Relaxed structures: I4/mcm KN3(001) on Pm-3m BaSnO3(100)

1 cell of KN3(001) on 2 of BaSnO3(100), with [100] along [011]; the film is strained by −3.8% and −3.8% in the plane and +3.7% along its normal. The learned potential PET-MAD placed the film on the substrate, for up to three pairs of terminations. DFT then relaxed up to 6 Å on each side of the interface, with the rest of the substrate held and the rest of the film rigid, and the same atoms of each slab alone.

The interface (10 Ba, 12 K, 36 N, 30 O and 10 Sn atoms), relaxed in r2SCAN+rVV10:
98
Lattice="4.1233 4.1233 0 -4.1233 4.1233 0 0 0 56" pbc="T T F"
O 2.059 2.06 7.422
O 2.059 6.183 7.422
Ba -4.122 4.122 7.546
Ba 0.001 4.122 7.546
O 0 2.06 9.482
O -2.061 4.122 9.483
O 2.062 4.122 9.483
Sn -2.063 6.183 9.461
O 0 6.183 9.482
Sn 2.061 6.183 9.461
O -2.063 2.062 11.532
O 2.061 2.062 11.532
Ba -0.003 4.12 11.561
Ba 4.121 4.12 11.561
Sn -2.062 2.062 13.595
O 0 2.062 13.595
Sn 2.062 2.062 13.595
O -2.062 4.123 13.595
O 2.062 4.123 13.595
O 0 6.185 13.595
Ba 0 0 15.657
O -2.062 2.062 15.657
O 2.062 2.062 15.657
Ba 0 4.123 15.657
Sn -2.062 2.062 17.718
O 0 2.062 17.718
Sn 2.062 2.062 17.718
O -2.062 4.123 17.718
O 2.062 4.123 17.718
O 0 6.185 17.718
Ba 0 0 19.78
O -2.062 2.062 19.78
O 2.062 2.062 19.78
Ba 0 4.123 19.78
O 0.003 2.044 21.742
Sn -2.046 2.058 21.838
Sn 2.053 2.057 21.838
O -2.041 4.12 21.84
O 2.049 4.12 21.847
O 0.004 6.192 21.913
O -1.867 2.069 23.903
O 1.879 2.054 23.898
Ba -4.115 4.117 23.905
Ba 0.008 4.103 23.91
O 0.008 6.129 25.552
Sn -2.032 6.19 25.926
Sn 2.054 6.188 25.932
O -2.201 4.132 26.024
O 2.227 4.122 25.99
O 0.012 2.209 26.313
N 1.252 6.017 28.135
N -1.098 6.009 28.194
N 0.075 5.994 28.173
K 0.026 0.388 28.306
K -0.228 3.422 29.124
N -1.196 1.293 30.663
N -2.366 4.21 30.651
N -2.416 5.377 30.819
N 1.769 5.368 30.867
N 1.641 2.413 30.965
N 0.616 5.319 31.056
K -0.361 7.497 32.493
K -0.426 3.318 32.676
N 0.503 1.162 34.379
N 1.798 4.242 34.375
N -2.449 5.414 34.376
N 1.668 5.413 34.377
N -1.278 5.544 34.372
N 1.54 6.585 34.378
K -0.391 3.353 36.116
K -0.394 7.474 36.218
N -1.278 1.421 37.954
N 1.54 2.461 37.96
N -2.325 4.242 37.957
N 0.503 5.286 37.961
N -2.456 5.413 37.959
N 1.674 5.414 37.958
K -0.391 7.476 39.698
K -0.394 3.351 39.8
N 0.503 1.162 41.543
N 1.798 4.242 41.539
N -2.449 5.414 41.54
N 1.668 5.413 41.54
N -1.278 5.544 41.536
N 1.54 6.585 41.542
K -0.391 3.355 43.312
K -0.395 7.477 43.377
N 1.655 2.464 45.124
N -2.441 4.24 45.119
N -2.454 5.414 45.114
N -1.278 1.302 45.202
N 0.498 5.404 45.2
N 1.672 5.415 45.204
K -0.394 3.353 46.98
K -0.391 7.476 46.955
N -2.469 2.506 48.527
N 1.683 4.277 48.473
N 1.669 5.453 48.503

The strained slab of I4/mcm KN3(001) alone (12 K and 36 N atoms), relaxed in r2SCAN+rVV10:
48
Lattice="4.1233 4.1233 0 -4.1233 4.1233 0 0 0 34.56" pbc="T T F"
N 0.508 1.279 6.764
N -2.439 5.404 6.772
N -1.262 5.406 6.787
K -0.357 3.343 8.264
K -0.354 7.463 8.268
N -1.24 1.29 10.119
N 1.698 2.453 10.054
N -2.408 4.227 10.06
N -2.416 5.401 10.056
N 0.533 5.388 10.112
N 1.708 5.401 10.12
K -0.354 3.337 11.911
K -0.355 7.46 11.852
N 0.537 1.144 13.695
N 1.833 4.224 13.692
N -2.415 5.396 13.693
N 1.702 5.395 13.693
N -1.244 5.526 13.689
N 1.574 6.566 13.695
K -0.356 3.335 15.433
K -0.359 7.456 15.535
N -1.244 1.403 17.271
N 1.574 2.443 17.277
N -2.291 4.224 17.274
N 0.537 5.267 17.277
N -2.421 5.395 17.275
N 1.709 5.396 17.274
K -0.356 7.458 19.015
K -0.359 3.333 19.116
N 0.537 1.144 20.859
N 1.833 4.224 20.856
N -2.415 5.396 20.856
N 1.702 5.395 20.857
N -1.244 5.526 20.852
N 1.574 6.566 20.858
K -0.356 3.337 22.629
K -0.361 7.459 22.694
N 1.69 2.446 24.44
N -2.406 4.222 24.436
N -2.419 5.396 24.431
N -1.244 1.284 24.518
N 0.533 5.386 24.516
N 1.706 5.397 24.521
K -0.359 3.335 26.297
K -0.357 7.458 26.272
N -2.434 2.488 27.844
N 1.718 4.259 27.79
N 1.704 5.435 27.819

The interface (10 Ba, 12 K, 36 N, 30 O and 10 Sn atoms), relaxed in r2SCAN+rVV10:
98
Lattice="4.1233 4.1233 0 -4.1233 4.1233 0 0 0 56" pbc="T T F"
O -0.001 2.059 6.887
Sn 2.06 2.06 6.905
O -2.059 4.122 6.887
O 2.064 4.122 6.887
O -0.001 6.182 6.887
Sn 2.06 6.184 6.905
Ba -0.002 4.12 8.878
O -2.062 6.184 8.932
O 2.062 6.184 8.932
Ba -0.002 8.243 8.878
O 0.001 2.061 10.988
O -2.059 4.122 10.988
O 2.064 4.122 10.988
Sn -2.061 6.183 10.994
O 0.001 6.184 10.988
Sn 2.062 6.183 10.994
Ba 0 0 13.048
O -2.062 2.062 13.048
O 2.062 2.062 13.048
Ba 0 4.123 13.048
Sn -2.062 2.062 15.11
O 0 2.062 15.11
Sn 2.062 2.062 15.11
O -2.062 4.123 15.11
O 2.062 4.123 15.11
O 0 6.185 15.11
Ba 0 0 17.172
O -2.062 2.062 17.172
O 2.062 2.062 17.172
Ba 0 4.123 17.172
Sn -2.062 2.062 19.233
O 0 2.062 19.233
Sn 2.062 2.062 19.233
O -2.062 4.123 19.233
O 2.062 4.123 19.233
O 0 6.185 19.233
Ba 0 0.001 21.267
O -2.063 2.071 21.294
Ba -0.001 4.124 21.268
O -2.062 6.176 21.294
O -0.002 2.065 23.336
O 2.064 4.125 23.316
O -0.001 6.184 23.337
Sn 2.06 2.065 23.371
O -2.065 4.124 23.354
Sn 2.06 6.184 23.371
Ba 0.006 4.125 25.256
Ba 4.113 4.125 25.251
O 2.058 2.087 25.418
O 2.06 6.163 25.419
N -2.167 4.147 28.101
N -0.995 4.151 28.056
N -3.34 4.142 28.166
K -0.436 2.005 29.514
K -0.435 6.29 29.523
N -2.467 2.973 31.323
N -2.477 4.148 31.323
N 0.447 4.134 31.343
N -2.488 5.322 31.323
N 1.621 4.147 31.361
N 2.797 4.16 31.371
K -0.419 2.085 33.149
K -0.417 6.21 33.086
N 1.771 2.975 34.912
N -3.648 4.018 34.916
N -2.477 4.147 34.913
N 1.64 4.146 34.914
N -1.306 4.277 34.909
N 1.512 5.317 34.915
K -0.418 2.086 36.653
K -0.421 6.207 36.755
N -2.353 2.975 38.494
N 0.475 4.018 38.498
N -2.483 4.146 38.496
N 1.647 4.147 38.495
N 2.817 4.277 38.491
N -2.611 5.317 38.497
K -0.418 6.209 40.235
K -0.421 2.084 40.337
N 1.771 2.975 42.076
N -3.648 4.018 42.08
N -2.477 4.147 42.077
N 1.64 4.146 42.078
N -1.306 4.277 42.073
N 1.512 5.317 42.079
K -0.418 2.087 43.85
K -0.423 6.21 43.914
N -2.469 2.973 45.656
N -2.482 4.146 45.651
N 0.471 4.137 45.736
N 1.644 4.147 45.741
N 2.817 4.158 45.739
N -2.495 5.32 45.661
K -0.421 2.086 47.517
K -0.419 6.209 47.492
N 1.656 3.01 49.01
N 1.641 4.186 49.04
N 1.627 5.362 49.064
